Relaxed structures from a DFT study of a vacancy of S in free-standing monolayer PdS2 (pentagonal)

They can include metastable forms and reference structures, such as a clean host or a free molecule. Learned potentials proposed many of the starting structures, and made any amorphous part.

A slab (Pd60S119, charge +1, net moment 1 μB), relaxed in r2SCAN+rVV10:
179
Lattice="32.4444 0 0 0 27.6292 0 0 0 17" pbc="T T F"
S 2.583 26.145 7.747
S 31.348 6.692 7.826
S 29.744 9.49 7.797
S 25.915 12.259 7.823
S 31.331 12.277 7.829
S 18.907 15.037 7.848
S 24.316 15.028 7.814
S 29.731 15.047 7.815
S 20.495 17.798 7.833
S 25.905 17.798 7.798
S 13.484 20.577 7.85
S 18.9 20.568 7.839
S 24.306 20.563 7.804
S 29.727 20.588 7.806
S 9.652 23.347 7.834
S 15.076 23.337 7.85
S 20.495 23.331 7.841
S 25.904 23.336 7.822
S 4.215 23.36 7.825
S 8.053 26.119 7.829
S 24.323 26.091 7.839
S 29.658 26.095 7.792
S 4.172 1.239 7.915
S 9.646 1.241 7.87
S 15.081 1.232 7.866
S 20.513 1.225 7.867
S 25.954 1.227 7.883
S 29.811 3.854 7.936
S 2.675 4 7.913
S 8.07 4.001 7.887
S 13.495 3.996 7.875
S 18.926 3.986 7.88
S 24.371 3.964 7.918
S 20.517 6.74 7.881
S 25.939 6.708 7.889
S 4.267 6.766 7.915
S 9.671 6.765 7.888
S 15.091 6.754 7.875
S 2.681 9.516 7.91
S 8.079 9.529 7.903
S 13.497 9.521 7.881
S 18.919 9.508 7.872
S 24.333 9.489 7.858
S 4.268 12.294 7.914
S 9.67 12.291 7.888
S 15.087 12.28 7.869
S 20.505 12.266 7.854
S 13.49 15.049 7.868
S 2.67 15.067 7.911
S 8.072 15.059 7.892
S 4.249 17.836 7.905
S 9.661 17.818 7.863
S 15.08 17.808 7.853
S 31.327 17.838 7.865
S 2.639 20.625 7.931
S 8.062 20.589 7.852
S 31.326 23.425 7.876
S 13.484 26.103 7.853
S 18.909 26.095 7.854
Pd 1.985 0.698 8.368
S 31.772 0.774 8.384
Pd 29.179 11.65 8.449
Pd 26.46 19.954 8.44
Pd 4.762 25.52 8.434
Pd 31.794 25.606 8.412
Pd 7.485 0.634 8.499
Pd 12.925 0.623 8.503
Pd 18.356 0.615 8.506
Pd 23.792 0.604 8.516
Pd 4.808 3.385 8.537
Pd 10.221 3.387 8.518
Pd 15.647 3.38 8.512
Pd 21.078 3.371 8.525
Pd 12.939 6.147 8.521
Pd 18.363 6.137 8.52
Pd 23.79 6.118 8.537
Pd 29.214 6.069 8.471
Pd 7.525 6.152 8.541
Pd 10.233 8.916 8.532
Pd 15.649 8.906 8.516
Pd 21.07 8.893 8.515
Pd 26.49 8.872 8.483
Pd 31.877 8.872 8.482
Pd 2.119 11.671 8.541
Pd 7.525 11.683 8.549
Pd 12.938 11.675 8.52
Pd 18.356 11.663 8.506
Pd 23.771 11.651 8.484
Pd 10.226 14.445 8.524
Pd 15.643 14.434 8.504
Pd 21.059 14.422 8.484
Pd 26.469 14.418 8.454
Pd 31.866 14.437 8.499
Pd 7.514 17.217 8.525
Pd 12.93 17.204 8.502
Pd 18.347 17.192 8.487
Pd 23.761 17.185 8.456
Pd 29.17 17.203 8.459
Pd 4.797 19.997 8.531
Pd 10.215 19.974 8.493
Pd 15.636 19.961 8.491
Pd 21.052 19.952 8.474
Pd 31.853 20.005 8.522
Pd 7.495 22.748 8.473
Pd 12.922 22.731 8.488
Pd 18.345 22.72 8.487
Pd 23.76 22.714 8.468
Pd 29.167 22.74 8.466
Pd 2.079 22.798 8.547
Pd 10.204 25.497 8.485
Pd 15.636 25.487 8.496
Pd 21.061 25.479 8.492
Pd 26.473 25.479 8.487
Pd 26.523 3.344 8.577
Pd 31.954 3.255 8.626
Pd 2.123 6.135 8.554
Pd 4.827 8.915 8.563
Pd 4.818 14.453 8.552
Pd 2.107 17.223 8.558
Pd 29.302 0.528 8.656
S 5.324 0.005 9.143
S 10.769 0.012 9.144
S 16.201 0.006 9.144
S 32.414 5.46 9.144
S 28.65 8.244 9.075
S 21.624 11.05 9.146
S 27.039 11.035 9.104
S 32.406 11.039 9.136
S 17.796 13.819 9.14
S 23.213 13.809 9.116
S 28.618 13.807 9.09
S 16.199 16.587 9.139
S 21.616 16.577 9.118
S 27.021 16.578 9.086
S 17.789 19.346 9.127
S 23.206 19.338 9.103
S 12.366 19.359 9.135
S 28.608 19.357 9.089
S 10.767 22.128 9.126
S 16.194 22.113 9.133
S 21.613 22.102 9.12
S 27.022 22.1 9.09
S 5.347 22.161 9.127
S 6.912 24.901 9.095
S 12.356 24.881 9.127
S 17.789 24.871 9.134
S 23.211 24.863 9.126
S 28.608 24.865 9.124
S 1.495 25.015 9.101
S 21.632 27.625 9.144
S 27.101 27.621 9.112
S 23.227 2.748 9.183
S 6.96 2.774 9.179
S 12.373 2.772 9.154
S 17.799 2.764 9.156
S 5.382 5.532 9.188
S 10.789 5.537 9.166
S 16.209 5.53 9.158
S 21.632 5.52 9.174
S 27.075 5.504 9.182
S 1.561 8.29 9.197
S 6.979 8.305 9.202
S 12.385 8.299 9.168
S 17.801 8.29 9.159
S 23.222 8.278 9.159
S 5.38 11.071 9.205
S 10.79 11.069 9.173
S 16.206 11.059 9.154
S 1.556 13.828 9.185
S 6.969 13.84 9.193
S 12.379 13.83 9.158
S 5.371 16.611 9.186
S 10.78 16.602 9.153
S 32.4 16.597 9.173
S 1.541 19.383 9.212
S 6.953 19.378 9.155
S 32.388 22.186 9.194
S 28.697 2.71 9.25
S 1.639 2.765 9.253

A slab (Pd24S47), relaxed in rev-vdW-DF2:
71
Lattice="16.3053 11.1023 0 -16.3053 11.1023 0 0 0 17" pbc="T T F"
S -13.687 9.6 7.737
S 13.541 9.6 7.746
S -1.12 6.726 7.8
S -6.57 6.754 7.84
S 9.723 6.802 7.803
S -2.716 9.543 7.771
S -8.184 9.555 7.791
S 8.145 9.582 7.844
S -12.098 12.344 7.832
S -6.597 12.331 7.775
S -1.12 12.348 7.83
S -8.183 15.118 7.794
S -2.711 15.124 7.778
S 4.249 17.906 7.833
S -1.119 17.955 7.832
S -2.679 3.889 7.887
S 2.687 4.015 7.858
S 4.279 6.803 7.885
S 2.7 9.569 7.91
S 4.29 12.359 7.909
S 9.775 12.354 7.862
S 8.175 15.11 7.898
S 2.691 15.154 7.936
Pd -14.303 11.794 8.35
Pd -3.269 6.114 8.442
Pd -6.017 8.929 8.437
Pd -11.499 8.974 8.428
Pd -8.759 11.72 8.432
Pd -3.291 11.712 8.421
Pd -6.019 14.493 8.419
Pd -3.286 17.287 8.424
Pd -0.648 20.16 8.397
Pd 4.838 3.394 8.474
Pd -8.735 6.175 8.497
Pd 2.128 6.155 8.525
Pd 7.575 6.175 8.472
Pd -0.576 8.912 8.478
Pd 4.863 8.956 8.54
Pd 10.314 8.957 8.46
Pd 7.606 11.73 8.531
Pd -0.578 14.52 8.504
Pd 4.857 14.521 8.549
Pd 2.102 17.333 8.547
Pd -0.526 3.279 8.582
Pd 2.133 11.73 8.558
Pd 13.152 11.665 8.636
Pd 10.336 14.482 8.566
S -0.469 0.428 8.817
S -0.037 5.466 9.123
S 5.429 5.544 9.145
S -9.336 8.344 9.095
S -3.851 8.295 9.056
S -10.929 11.111 9.097
S -5.452 11.094 9.067
S -0.037 11.086 9.146
S 10.955 11.107 9.102
S -9.303 13.873 9.1
S -3.86 13.876 9.061
S -5.439 16.649 9.074
S -3.843 19.435 9.068
S 1.501 19.559 9.099
S 1.615 2.762 9.197
S -5.417 5.55 9.167
S 1.561 8.315 9.194
S 7.031 8.333 9.152
S 5.444 11.116 9.188
S 1.559 13.897 9.216
S 7.025 13.89 9.192
S -0.049 16.706 9.175
S 5.405 16.696 9.154
S -3.78 2.752 9.263

A slab (Pd60S119), relaxed in r2SCAN+rVV10:
179
Lattice="32.4444 0 0 0 27.6292 0 0 0 17" pbc="T T F"
S 25.924 12.254 7.737
S 24.324 15.027 7.718
S 20.49 17.799 7.744
S 25.915 17.795 7.713
S 24.314 20.562 7.702
S 20.49 23.33 7.747
S 25.912 23.335 7.718
S 24.333 26.097 7.722
S 29.682 26.113 7.717
S 15.076 1.231 7.835
S 20.511 1.225 7.77
S 25.97 1.229 7.775
S 18.923 3.986 7.8
S 24.381 3.967 7.815
S 20.515 6.739 7.789
S 25.95 6.702 7.801
S 31.356 6.677 7.805
S 15.083 6.756 7.849
S 18.914 9.507 7.793
S 24.34 9.487 7.761
S 29.757 9.481 7.765
S 20.501 12.266 7.762
S 31.345 12.271 7.838
S 18.9 15.037 7.774
S 29.748 15.042 7.799
S 15.068 17.808 7.845
S 18.894 20.567 7.766
S 29.749 20.583 7.78
S 15.067 23.335 7.833
S 2.591 26.144 7.779
S 18.905 26.094 7.775
S 4.188 1.242 7.908
S 9.649 1.241 7.898
S 29.806 3.841 7.882
S 2.681 3.998 7.911
S 8.073 4.004 7.926
S 13.49 3.996 7.866
S 9.67 6.768 7.933
S 13.489 9.522 7.886
S 15.077 12.281 7.853
S 13.48 15.049 7.887
S 31.341 17.831 7.881
S 8.059 20.586 7.946
S 13.475 20.575 7.868
S 9.645 23.344 7.898
S 4.211 23.363 7.897
S 31.337 23.415 7.856
S 8.053 26.112 7.882
S 13.478 26.1 7.852
S 4.271 6.769 7.965
S 2.686 9.514 7.971
S 8.078 9.533 7.979
S 4.271 12.295 8.009
S 9.664 12.293 7.967
S 2.679 15.064 8.001
S 8.069 15.06 7.997
S 4.252 17.836 8.01
S 9.653 17.817 7.952
S 2.647 20.624 8.006
Pd 18.361 0.615 8.433
Pd 23.802 0.605 8.405
Pd 1.991 0.704 8.384
Pd 21.081 3.37 8.426
Pd 18.366 6.136 8.448
Pd 23.795 6.118 8.439
Pd 29.215 6.063 8.423
Pd 21.071 8.893 8.42
Pd 26.491 8.867 8.403
Pd 23.776 11.649 8.385
Pd 29.183 11.643 8.411
Pd 18.358 11.663 8.437
Pd 21.059 14.422 8.39
Pd 26.47 14.414 8.376
Pd 18.35 17.192 8.423
Pd 23.765 17.184 8.357
Pd 29.172 17.198 8.429
Pd 21.053 19.952 8.38
Pd 26.462 19.953 8.358
Pd 18.348 22.72 8.42
Pd 23.764 22.715 8.356
Pd 29.171 22.739 8.405
Pd 21.064 25.479 8.39
Pd 26.48 25.482 8.376
Pd 31.787 25.613 8.397
Pd 7.491 0.632 8.534
Pd 12.93 0.622 8.504
Pd 26.524 3.343 8.496
Pd 10.226 3.388 8.546
Pd 15.65 3.38 8.475
Pd 12.942 6.146 8.527
Pd 15.651 8.906 8.486
Pd 31.878 8.858 8.486
Pd 12.94 11.675 8.544
Pd 15.644 14.434 8.483
Pd 31.867 14.43 8.527
Pd 12.931 17.204 8.536
Pd 15.638 19.961 8.472
Pd 31.858 20 8.544
Pd 12.924 22.73 8.509
Pd 4.762 25.525 8.49
Pd 10.208 25.496 8.527
Pd 15.639 25.486 8.465
Pd 29.3 0.537 8.597
Pd 31.943 3.246 8.608
Pd 4.812 3.385 8.553
Pd 2.121 6.124 8.568
Pd 7.527 6.151 8.593
Pd 4.828 8.912 8.633
Pd 10.237 8.915 8.585
Pd 2.116 11.664 8.606
Pd 7.525 11.682 8.641
Pd 10.23 14.445 8.601
Pd 2.105 17.221 8.637
Pd 7.513 17.218 8.633
Pd 4.798 19.999 8.627
Pd 10.218 19.974 8.567
Pd 7.492 22.749 8.553
Pd 2.07 22.801 8.598
S 31.917 0.526 8.734
Pd 4.82 14.451 8.658
S 28.64 8.237 9.029
S 21.629 11.049 9.047
S 27.033 11.028 9.032
S 23.215 13.808 9.014
S 28.608 13.799 9.048
S 21.621 16.577 9.02
S 27.013 16.574 9.019
S 23.209 19.339 8.998
S 28.599 19.356 9.04
S 21.62 22.103 9.019
S 27.016 22.104 9.005
S 23.219 24.866 9.008
S 28.607 24.874 9.027
S 21.643 27.625 9.036
S 27.105 27.623 9.022
S 16.215 0.006 9.1
S 23.233 2.748 9.075
S 17.81 2.764 9.09
S 32.405 5.434 9.133
S 16.221 5.529 9.115
S 21.638 5.518 9.074
S 27.07 5.499 9.115
S 17.812 8.289 9.096
S 23.224 8.277 9.058
S 16.219 11.058 9.119
S 17.807 13.818 9.083
S 16.212 16.587 9.111
S 17.8 19.346 9.073
S 16.207 22.113 9.101
S 12.368 24.884 9.15
S 17.801 24.872 9.073
S 1.476 25.026 9.128
S 5.323 0.02 9.169
S 10.78 0.015 9.168
S 28.689 2.716 9.221
S 1.626 2.763 9.238
S 6.957 2.771 9.207
S 12.385 2.771 9.162
S 5.382 5.525 9.232
S 10.8 5.534 9.198
S 1.549 8.272 9.229
S 12.397 8.297 9.191
S 32.394 11.024 9.159
S 10.803 11.065 9.231
S 12.393 13.828 9.2
S 10.794 16.601 9.227
S 32.387 16.591 9.212
S 12.38 19.361 9.18
S 10.778 22.131 9.183
S 5.341 22.17 9.211
S 32.369 22.185 9.209
S 6.911 24.907 9.161
S 6.98 8.297 9.269
S 5.379 11.064 9.296
S 1.544 13.819 9.252
S 6.972 13.835 9.298
S 5.369 16.611 9.298
S 1.532 19.384 9.277
S 6.954 19.382 9.258

A slab (Pd24S47, charge -1, net moment 1 μB), relaxed in rev-vdW-DF2:
71
Lattice="16.3053 11.1023 0 -16.3053 11.1023 0 0 0 17" pbc="T T F"
S -6.564 6.772 7.843
S -1.12 6.777 7.837
S 9.721 6.79 7.791
S -13.684 9.562 7.769
S -8.185 9.562 7.818
S -2.739 9.561 7.798
S 8.153 9.577 7.826
S 13.631 9.635 7.79
S -6.608 12.337 7.812
S -1.142 12.344 7.809
S 4.294 12.343 7.849
S -8.194 15.112 7.823
S -2.73 15.115 7.777
S 2.694 15.123 7.843
S 8.167 15.111 7.845
S -1.134 17.916 7.806
S 4.263 17.901 7.804
S -2.692 3.953 7.892
S 2.658 4.011 7.94
S 4.277 6.789 7.868
S 2.698 9.566 7.859
S -12.132 12.347 7.899
S 9.767 12.338 7.85
S -0.832 1.066 8.235
Pd 10.318 8.948 8.441
Pd -11.486 8.968 8.434
Pd -14.321 11.741 8.374
Pd -3.306 11.723 8.444
Pd -3.29 17.277 8.42
Pd -0.557 20.065 8.412
Pd 4.818 3.39 8.526
Pd -8.732 6.171 8.472
Pd -3.276 6.151 8.479
Pd 7.569 6.173 8.474
Pd -6.022 8.943 8.472
Pd -0.589 8.951 8.477
Pd 4.859 8.95 8.503
Pd -8.773 11.723 8.468
Pd 2.133 11.729 8.499
Pd 7.596 11.728 8.496
Pd -6.03 14.498 8.45
Pd -0.585 14.506 8.472
Pd 4.859 14.505 8.484
Pd 10.324 14.481 8.526
Pd 2.117 17.289 8.494
Pd -0.555 3.391 8.606
Pd 2.125 6.178 8.558
Pd 13.127 11.696 8.626
S -9.327 8.331 9.107
S -3.859 8.323 9.107
S 7.025 8.335 9.13
S -10.94 11.1 9.133
S -5.461 11.105 9.108
S -0.032 11.113 9.131
S 5.434 11.109 9.146
S 10.924 11.089 9.119
S -9.317 13.875 9.138
S -3.867 13.886 9.086
S 1.57 13.89 9.148
S 7.021 13.89 9.142
S -5.45 16.659 9.087
S -0.04 16.674 9.127
S 5.409 16.674 9.108
S -3.821 19.446 9.05
S 1.568 19.484 9.139
S 1.541 2.729 9.231
S -3.812 2.769 9.229
S -5.424 5.543 9.153
S -0.035 5.572 9.206
S 5.42 5.554 9.155
S 1.558 8.344 9.17

A slab (Pd60S119, charge -1, net moment 1 μB), relaxed in r2SCAN+rVV10:
179
Lattice="32.4444 0 0 0 27.6292 0 0 0 17" pbc="T T F"
S 24.312 15.024 7.734
S 29.721 15.029 7.743
S 15.08 17.807 7.746
S 20.492 17.798 7.724
S 25.902 17.789 7.694
S 31.315 17.793 7.737
S 29.73 20.549 7.676
S 8.069 20.588 7.747
S 13.487 20.58 7.743
S 18.902 20.574 7.723
S 24.312 20.568 7.677
S 20.497 23.337 7.735
S 25.911 23.332 7.68
S 31.327 23.323 7.699
S 24.347 26.116 7.744
S 29.773 26.163 7.685
S 15.077 1.237 7.84
S 20.516 1.23 7.827
S 25.973 1.229 7.834
S 18.914 9.503 7.844
S 24.327 9.489 7.838
S 29.725 9.498 7.802
S 4.275 12.283 7.847
S 9.672 12.28 7.836
S 15.086 12.272 7.814
S 20.501 12.26 7.801
S 25.911 12.252 7.782
S 31.32 12.271 7.785
S 2.678 15.047 7.796
S 8.079 15.047 7.801
S 13.491 15.041 7.781
S 18.903 15.033 7.761
S 4.256 17.825 7.774
S 9.665 17.816 7.755
S 2.652 20.597 7.786
S 15.076 23.345 7.76
S 4.211 23.378 7.757
S 9.65 23.36 7.762
S 2.57 26.144 7.801
S 8.047 26.122 7.827
S 13.483 26.11 7.804
S 18.914 26.107 7.783
S 9.629 1.245 7.882
S 29.794 3.914 7.925
S 8.053 3.994 7.933
S 13.488 3.995 7.874
S 18.924 3.99 7.862
S 24.372 3.98 7.887
S 15.087 6.75 7.87
S 20.516 6.737 7.873
S 25.944 6.713 7.892
S 31.349 6.739 7.867
S 4.263 6.761 7.943
S 9.664 6.757 7.901
S 2.68 9.514 7.893
S 8.077 9.516 7.894
S 13.493 9.512 7.858
S 4.123 1.253 7.987
S 2.643 4.008 8.021
S 31.717 1.046 8.292
Pd 26.456 19.95 8.323
Pd 23.765 22.72 8.337
Pd 29.176 22.704 8.296
Pd 26.504 25.475 8.34
Pd 31.86 25.478 8.326
Pd 1.931 0.696 8.44
Pd 23.764 11.655 8.443
Pd 29.169 11.659 8.426
Pd 10.23 14.442 8.445
Pd 15.642 14.433 8.426
Pd 21.054 14.424 8.407
Pd 26.459 14.419 8.389
Pd 31.864 14.431 8.419
Pd 2.114 17.205 8.425
Pd 7.521 17.211 8.417
Pd 12.933 17.202 8.401
Pd 18.346 17.194 8.383
Pd 23.756 17.187 8.352
Pd 29.159 17.185 8.361
Pd 4.808 19.985 8.404
Pd 10.22 19.973 8.388
Pd 15.638 19.962 8.382
Pd 21.053 19.955 8.355
Pd 31.864 19.951 8.391
Pd 7.499 22.74 8.396
Pd 12.925 22.729 8.399
Pd 18.348 22.723 8.384
Pd 2.085 22.754 8.444
Pd 4.765 25.529 8.43
Pd 10.206 25.499 8.448
Pd 15.639 25.488 8.429
Pd 21.07 25.48 8.401
Pd 7.471 0.63 8.521
Pd 12.923 0.622 8.481
Pd 18.359 0.617 8.463
Pd 23.805 0.612 8.458
Pd 26.523 3.347 8.548
Pd 10.213 3.385 8.539
Pd 15.645 3.379 8.501
Pd 21.079 3.369 8.499
Pd 12.937 6.145 8.524
Pd 18.36 6.138 8.511
Pd 23.788 6.126 8.527
Pd 29.205 6.107 8.5
Pd 10.232 8.912 8.525
Pd 15.647 8.905 8.498
Pd 21.065 8.895 8.496
Pd 26.479 8.883 8.485
Pd 31.864 8.912 8.488
Pd 2.124 11.679 8.488
Pd 7.528 11.681 8.506
Pd 12.939 11.673 8.476
Pd 18.352 11.664 8.458
Pd 4.825 14.447 8.457
Pd 29.332 0.566 8.592
Pd 4.783 3.389 8.611
Pd 7.52 6.149 8.574
Pd 2.114 6.166 8.618
Pd 4.827 8.919 8.558
Pd 31.92 3.378 8.66
S 28.659 24.867 8.918
S 23.207 13.821 9.048
S 28.608 13.82 9.045
S 16.198 16.593 9.042
S 21.611 16.585 9.019
S 27.009 16.582 9.004
S 23.209 19.347 8.979
S 28.604 19.347 8.974
S 6.96 19.371 9.043
S 12.372 19.358 9.032
S 17.792 19.351 9.016
S 5.344 22.146 9.029
S 10.771 22.123 9.034
S 16.198 22.111 9.032
S 21.62 22.103 9.003
S 27.021 22.103 8.96
S 32.376 22.115 9.037
S 23.23 24.866 9.008
S 27.134 27.595 9.041
S 10.77 0.005 9.13
S 16.206 -0.002 9.101
S 23.233 2.75 9.143
S 17.799 2.76 9.134
S 17.798 8.294 9.143
S 23.216 8.286 9.146
S 28.633 8.277 9.11
S 27.029 11.049 9.088
S 10.792 11.074 9.138
S 16.204 11.065 9.116
S 21.619 11.056 9.109
S 32.411 11.075 9.113
S 1.563 13.837 9.096
S 6.973 13.845 9.116
S 12.382 13.836 9.09
S 17.794 13.828 9.07
S 5.372 16.611 9.072
S 10.783 16.605 9.055
S 32.406 16.588 9.055
S 1.56 19.358 9.074
S 1.519 24.934 9.111
S 6.919 24.876 9.072
S 12.363 24.871 9.07
S 17.795 24.868 9.052
S 21.646 27.615 9.08
S 5.309 0.004 9.179
S 28.686 2.73 9.233
S 6.941 2.761 9.219
S 12.371 2.764 9.154
S 5.377 5.544 9.234
S 10.789 5.535 9.181
S 16.209 5.527 9.153
S 21.635 5.515 9.161
S 27.074 5.501 9.188
S 32.403 5.562 9.241
S 1.551 8.327 9.204
S 6.974 8.31 9.208
S 12.384 8.301 9.162
S 5.38 11.084 9.166
S 1.56 2.765 9.324

A slab (Pd24S47, charge -2), relaxed in rev-vdW-DF2:
71
Lattice="16.3053 11.1023 0 -16.3053 11.1023 0 0 0 17" pbc="T T F"
S 2.704 15.119 7.625
S -2.684 3.995 7.714
S -6.534 6.752 7.72
S -1.113 6.792 7.692
S 4.305 6.759 7.727
S -13.641 9.56 7.702
S -8.156 9.554 7.684
S -2.752 9.573 7.689
S 2.695 9.557 7.664
S 4.293 12.324 7.658
S -12.062 12.354 7.726
S -6.574 12.357 7.721
S -1.159 12.365 7.666
S 8.197 15.075 7.717
S -2.748 15.182 7.732
S 4.289 17.897 7.65
S -1.172 17.977 7.745
S 9.737 6.808 7.775
S 8.139 9.532 7.756
S -8.163 15.128 7.757
S 2.643 3.972 7.873
S 9.776 12.193 7.865
S 13.633 9.842 8.016
Pd -8.704 6.143 8.325
Pd -11.456 8.945 8.314
Pd -0.588 8.962 8.322
Pd -8.734 11.713 8.343
Pd -3.3 11.739 8.344
Pd 2.129 11.73 8.295
Pd 10.353 14.379 8.328
Pd -0.585 14.523 8.316
Pd 4.86 14.49 8.289
Pd 2.141 17.274 8.314
Pd 4.83 3.385 8.432
Pd -3.259 6.157 8.356
Pd 2.139 6.174 8.404
Pd 7.569 6.169 8.423
Pd -6.005 8.932 8.363
Pd 4.84 8.933 8.357
Pd -14.225 11.712 8.397
Pd 7.546 11.705 8.367
Pd -6.007 14.515 8.407
Pd -3.3 17.347 8.433
Pd -0.631 3.372 8.523
Pd 10.277 8.958 8.519
Pd -0.558 20.07 8.505
Pd 14.367 12.164 8.685
S -3.735 2.598 8.864
S 1.578 13.891 8.936
S 5.43 16.644 8.936
S -5.387 5.458 8.97
S -0.003 5.562 9.013
S -9.297 8.309 8.963
S -3.849 8.326 9.009
S 1.564 8.346 8.989
S -10.897 11.095 8.98
S -5.448 11.1 9.007
S -0.024 11.126 8.963
S 5.379 11.1 9.006
S -9.303 13.861 9.026
S -3.845 13.901 9.026
S 7.007 13.868 8.983
S -0.016 16.672 8.974
S 1.602 19.415 9.041
S 5.411 5.55 9.068
S 6.984 8.329 9.062
S -5.451 16.684 9.08
S -3.831 19.535 9.147
S 1.496 2.704 9.17
S 16.296 11.1 9.261
S 10.653 11.084 9.375

A slab (Pd60S119, charge -2), relaxed in r2SCAN+rVV10:
179
Lattice="32.4444 0 0 0 27.6292 0 0 0 17" pbc="T T F"
S 2.671 20.582 7.64
S 8.081 20.571 7.645
S 9.668 23.339 7.642
S 4.245 23.357 7.64
S 8.072 26.096 7.647
S 13.487 26.093 7.649
S 9.664 1.236 7.658
S 15.083 1.223 7.661
S 20.495 1.205 7.685
S 4.214 1.261 7.713
S 24.374 3.949 7.736
S 8.066 3.989 7.704
S 13.491 3.988 7.666
S 18.913 3.982 7.664
S 29.773 3.974 7.727
S 4.28 6.746 7.744
S 15.093 6.748 7.67
S 20.519 6.733 7.682
S 25.957 6.706 7.742
S 9.673 6.756 7.687
S 31.353 6.759 7.732
S 2.679 9.516 7.728
S 8.08 9.511 7.708
S 13.498 9.512 7.682
S 18.918 9.507 7.679
S 24.336 9.497 7.697
S 29.716 9.514 7.724
S 4.277 12.284 7.691
S 9.68 12.278 7.682
S 15.095 12.272 7.679
S 20.512 12.266 7.691
S 25.923 12.275 7.71
S 31.316 12.294 7.706
S 8.086 15.042 7.673
S 13.499 15.038 7.676
S 18.915 15.037 7.686
S 24.325 15.05 7.706
S 2.677 15.051 7.674
S 29.714 15.063 7.705
S 4.264 17.818 7.651
S 9.676 17.807 7.657
S 15.09 17.799 7.671
S 20.505 17.797 7.693
S 25.911 17.83 7.736
S 31.294 17.842 7.685
S 13.496 20.565 7.659
S 18.912 20.564 7.682
S 24.334 20.591 7.738
S 29.71 20.644 7.741
S 15.083 23.325 7.657
S 20.499 23.315 7.686
S 31.276 23.428 7.745
S 2.633 26.101 7.694
S 18.897 26.089 7.656
S 24.317 26.069 7.733
S 25.916 23.353 7.765
S 25.949 1.084 7.866
S 2.613 3.957 7.884
S 29.775 26.374 7.987
Pd 7.515 0.615 8.305
Pd 12.93 0.614 8.299
Pd 18.337 0.611 8.308
Pd 26.521 3.257 8.334
Pd 10.227 3.381 8.32
Pd 15.643 3.374 8.307
Pd 21.062 3.361 8.318
Pd 12.942 6.138 8.319
Pd 18.361 6.132 8.316
Pd 23.795 6.109 8.349
Pd 10.236 8.905 8.335
Pd 15.65 8.898 8.32
Pd 21.067 8.886 8.326
Pd 2.131 11.681 8.348
Pd 7.534 11.671 8.34
Pd 12.944 11.665 8.326
Pd 18.359 11.659 8.327
Pd 23.773 11.655 8.338
Pd 4.828 14.441 8.32
Pd 10.236 14.432 8.319
Pd 15.649 14.425 8.323
Pd 21.062 14.421 8.337
Pd 31.865 14.453 8.335
Pd 2.119 17.211 8.307
Pd 7.528 17.2 8.304
Pd 12.939 17.193 8.312
Pd 18.352 17.189 8.328
Pd 4.821 19.972 8.285
Pd 10.231 19.961 8.295
Pd 15.642 19.952 8.312
Pd 21.056 19.951 8.343
Pd 31.861 19.995 8.329
Pd 2.114 22.734 8.313
Pd 7.519 22.726 8.283
Pd 12.932 22.719 8.296
Pd 18.342 22.715 8.317
Pd 4.806 25.501 8.297
Pd 10.224 25.488 8.293
Pd 15.634 25.478 8.301
Pd 21.035 25.469 8.335
Pd 2.066 0.615 8.387
Pd 23.729 0.599 8.362
Pd 4.798 3.382 8.419
Pd 2.131 6.15 8.431
Pd 7.532 6.139 8.365
Pd 29.211 6.123 8.375
Pd 4.832 8.908 8.367
Pd 26.478 8.88 8.371
Pd 31.869 8.92 8.367
Pd 29.173 11.674 8.357
Pd 26.468 14.436 8.359
Pd 23.762 17.2 8.358
Pd 29.161 17.221 8.355
Pd 26.474 19.984 8.401
Pd 23.75 22.728 8.386
Pd 29.156 22.808 8.424
Pd 31.814 3.356 8.534
Pd 26.447 25.5 8.494
Pd 31.884 25.519 8.492
Pd 30.517 1.058 8.67
S 5.36 0.016 8.95
S 10.778 0.009 8.942
S 28.728 2.589 8.851
S 5.376 16.6 8.949
S 12.379 19.347 8.948
S 1.57 19.368 8.944
S 6.969 19.355 8.939
S 5.366 22.129 8.922
S 10.779 22.115 8.935
S 6.959 24.875 8.935
S 12.374 24.871 8.939
S 17.784 24.871 8.949
S 16.188 -0.002 8.955
S 6.964 2.753 8.99
S 12.378 2.763 8.954
S 17.793 2.764 8.952
S 23.206 2.751 8.99
S 27.089 5.428 8.976
S -0.001 5.537 9.032
S 5.39 5.538 9.044
S 10.793 5.53 8.967
S 16.209 5.521 8.954
S 21.636 5.502 8.964
S 1.566 8.31 9.034
S 6.977 8.293 9.012
S 12.386 8.288 8.971
S 17.801 8.284 8.963
S 23.215 8.27 8.973
S 28.621 8.284 9.022
S 16.21 11.047 8.967
S 21.626 11.036 8.976
S 27.031 11.043 8.998
S 5.386 11.069 8.993
S 10.795 11.058 8.974
S 32.429 11.079 9.003
S 1.569 13.837 8.976
S 6.974 13.827 8.97
S 12.384 13.818 8.967
S 17.798 13.812 8.97
S 23.211 13.811 8.981
S 28.616 13.831 9
S 10.788 16.588 8.954
S 16.201 16.578 8.966
S 21.612 16.574 8.988
S 27.02 16.592 9.012
S 32.418 16.612 8.963
S 17.791 19.343 8.966
S 23.204 19.352 9.002
S 28.628 19.38 9.02
S 16.19 22.106 8.957
S 21.595 22.103 8.999
S 32.409 22.145 8.972
S 1.59 24.87 9.026
S 23.178 24.877 9.021
S 21.573 27.617 9.002
S 27.014 22.146 9.065
S 28.64 24.996 9.115
S 32.433 0.01 9.244
S 1.494 2.697 9.167
S 26.808 27.61 9.36
